Relaxed structures from a DFT study of Mo(HCl)(NH2)Cl3 adsorbed on Mo/N-terminated β-Mo2N(001)

They can include metastable forms and reference structures, such as a clean host or a free molecule. Learned potentials proposed many of the starting structures, and made any amorphous part.

A slab (Cl4H3Mo73N37, net moment 0.6 μB), relaxed in rev-vdW-DF2 with the first 72 atoms held:
117
Lattice="12.0037 0 0 -3.0009 9.0027 0 0 0 27.5" pbc="T T F"
Mo 1.511 1.5 6
Mo 7.512 1.5 6
Mo -1.49 4.501 6
Mo 4.511 4.501 6
Mo 1.51 7.502 6
Mo 7.512 7.502 6
N 0.01 0 6.094
N 6.012 0 6.094
N 3.011 3.001 6.094
N 9.013 3.001 6.094
N 0.01 6.002 6.094
N 6.012 6.002 6.094
Mo 4.511 1.5 6.189
Mo 10.513 1.5 6.189
Mo 1.511 4.501 6.189
Mo 7.512 4.501 6.189
Mo -1.49 7.502 6.189
Mo 4.511 7.502 6.189
Mo 3.011 0 7.997
Mo 9.013 0 7.997
Mo 0.01 3.001 7.997
Mo 6.012 3.001 7.997
Mo 3.011 6.002 7.997
Mo 9.013 6.002 7.997
N 1.511 1.5 8.091
N 7.512 1.5 8.091
N -1.49 4.501 8.091
N 4.511 4.501 8.091
N 1.51 7.502 8.091
N 7.512 7.502 8.091
Mo 0.01 0 8.185
Mo 6.012 0 8.185
Mo 3.011 3.001 8.185
Mo 9.013 3.001 8.185
Mo 0.01 6.002 8.185
Mo 6.012 6.002 8.185
Mo 4.511 1.5 9.993
Mo 10.513 1.5 9.993
Mo 1.511 4.501 9.993
Mo 7.512 4.501 9.993
Mo -1.49 7.502 9.993
Mo 4.511 7.502 9.993
N 3.011 0 10.088
N 9.013 0 10.088
N 0.01 3.001 10.088
N 6.012 3.001 10.088
N 3.011 6.002 10.088
N 9.013 6.002 10.088
Mo 1.511 1.5 10.182
Mo 7.512 1.5 10.182
Mo -1.49 4.501 10.182
Mo 4.511 4.501 10.182
Mo 1.51 7.502 10.182
Mo 7.512 7.502 10.182
Mo 0.01 0 11.99
Mo 6.012 0 11.99
Mo 3.011 3.001 11.99
Mo 9.013 3.001 11.99
Mo 0.01 6.002 11.99
Mo 6.012 6.002 11.99
N 4.511 1.5 12.084
N 10.513 1.5 12.084
N 1.511 4.501 12.084
N 7.512 4.501 12.084
N -1.49 7.502 12.084
N 4.511 7.502 12.084
Mo 3.011 0 12.178
Mo 9.013 0 12.178
Mo 0.01 3.001 12.178
Mo 6.012 3.001 12.178
Mo 3.011 6.002 12.178
Mo 9.013 6.002 12.178
N 3.006 3.006 14.044
N 6.024 5.99 14.049
N 3.016 8.996 14.046
N 0.009 0.004 14.054
Mo 1.52 1.517 14.148
Mo 7.494 1.492 14.136
N 9.012 3 14.052
Mo 4.505 4.478 14.139
N 0 6.016 14.05
Mo 4.522 1.512 14.238
Mo -1.496 4.501 14.157
Mo 1.521 7.521 14.153
Mo 7.518 7.499 14.156
Mo 10.517 1.507 14.263
Mo 1.51 4.523 14.252
Mo 7.541 4.522 14.25
Mo -1.522 7.479 14.252
Mo 4.511 7.481 14.253
Mo 9.027 0.009 15.968
Mo 0.002 2.996 15.978
Mo 9.047 3.014 16.048
Mo -0.009 5.959 16.04
Mo 3.01 6.006 15.966
Mo 6.023 6.033 16.039
Mo 9.022 6.01 15.968
Mo 8.966 8.977 16.049
Mo 3.034 0.035 16.09
Mo 5.945 0.042 16.116
Mo 3.062 2.95 16.117
Mo 6.004 2.986 16.073
N 7.573 1.48 16.229
N 4.508 4.554 16.237
N 1.438 1.504 16.251
N 1.494 7.443 16.266
N 10.499 4.508 16.357
N 7.516 7.484 16.358
Mo 4.508 1.509 18.112
N 3.023 0.038 18.223
Cl 6.233 3.21 18.52
H 2.129 0.327 18.636
Cl 2.778 3.188 18.556
H 0.301 8.144 18.639
Cl 3.177 8.764 18.572
H 5.402 0.586 20.922
Cl 4.415 1.434 20.862

A slab (Cl4H3Mo73N37, net moment 0.7 μB), relaxed in rev-vdW-DF2 with the first 72 atoms held:
117
Lattice="12.0037 0 0 -3.0009 9.0027 0 0 0 27.5" pbc="T T F"
Mo 1.511 1.5 6
Mo 7.512 1.5 6
Mo -1.49 4.501 6
Mo 4.511 4.501 6
Mo 1.51 7.502 6
Mo 7.512 7.502 6
N 0.01 0 6.094
N 6.012 0 6.094
N 3.011 3.001 6.094
N 9.013 3.001 6.094
N 0.01 6.002 6.094
N 6.012 6.002 6.094
Mo 4.511 1.5 6.189
Mo 10.513 1.5 6.189
Mo 1.511 4.501 6.189
Mo 7.512 4.501 6.189
Mo -1.49 7.502 6.189
Mo 4.511 7.502 6.189
Mo 3.011 0 7.997
Mo 9.013 0 7.997
Mo 0.01 3.001 7.997
Mo 6.012 3.001 7.997
Mo 3.011 6.002 7.997
Mo 9.013 6.002 7.997
N 1.511 1.5 8.091
N 7.512 1.5 8.091
N -1.49 4.501 8.091
N 4.511 4.501 8.091
N 1.51 7.502 8.091
N 7.512 7.502 8.091
Mo 0.01 0 8.185
Mo 6.012 0 8.185
Mo 3.011 3.001 8.185
Mo 9.013 3.001 8.185
Mo 0.01 6.002 8.185
Mo 6.012 6.002 8.185
Mo 4.511 1.5 9.993
Mo 10.513 1.5 9.993
Mo 1.511 4.501 9.993
Mo 7.512 4.501 9.993
Mo -1.49 7.502 9.993
Mo 4.511 7.502 9.993
N 3.011 0 10.088
N 9.013 0 10.088
N 0.01 3.001 10.088
N 6.012 3.001 10.088
N 3.011 6.002 10.088
N 9.013 6.002 10.088
Mo 1.511 1.5 10.182
Mo 7.512 1.5 10.182
Mo -1.49 4.501 10.182
Mo 4.511 4.501 10.182
Mo 1.51 7.502 10.182
Mo 7.512 7.502 10.182
Mo 0.01 0 11.99
Mo 6.012 0 11.99
Mo 3.011 3.001 11.99
Mo 9.013 3.001 11.99
Mo 0.01 6.002 11.99
Mo 6.012 6.002 11.99
N 4.511 1.5 12.084
N 10.513 1.5 12.084
N 1.511 4.501 12.084
N 7.512 4.501 12.084
N -1.49 7.502 12.084
N 4.511 7.502 12.084
Mo 3.011 0 12.178
Mo 9.013 0 12.178
Mo 0.01 3.001 12.178
Mo 6.012 3.001 12.178
Mo 3.011 6.002 12.178
Mo 9.013 6.002 12.178
N 6.01 0 14.037
N 3.001 3.013 14.049
N -0.004 6.019 14.049
N 6.022 5.992 14.048
N 0.009 0.004 14.052
Mo 1.526 1.512 14.143
N 9.012 2.999 14.053
Mo 4.512 4.476 14.139
Mo 4.512 1.502 14.237
Mo 7.487 1.487 14.155
Mo -1.492 4.5 14.159
Mo 7.543 4.525 14.249
Mo -1.524 7.478 14.249
Mo 1.516 7.536 14.159
Mo 7.519 7.497 14.154
Mo 10.515 1.506 14.261
Mo 1.501 4.519 14.251
Mo 4.508 7.489 14.255
Mo -0.001 2.999 15.975
Mo 9.04 3.012 16.048
Mo 0.001 5.974 16.04
Mo 3.017 6 15.959
Mo 6.011 6.045 16.039
Mo 9.013 6.001 15.966
Mo 6.028 9 15.969
Mo 8.972 8.99 16.047
Mo 3.029 0.029 16.07
Mo 3.058 2.955 16.122
Mo 5.992 2.974 16.067
Mo 5.943 0.061 16.162
N 1.444 1.509 16.237
N 4.519 4.549 16.238
N 7.58 1.474 16.256
N 1.517 7.445 16.267
N -1.5 4.512 16.353
N 7.523 7.486 16.355
Mo 4.501 1.51 18.131
N 5.984 0.015 18.287
Cl 6.228 3.167 18.512
Cl -0.172 8.8 18.515
Cl 2.775 3.252 18.584
H 6.872 0.304 18.71
H 2.687 8.131 18.709
H 3.567 2.41 20.83
Cl 4.504 1.507 20.911
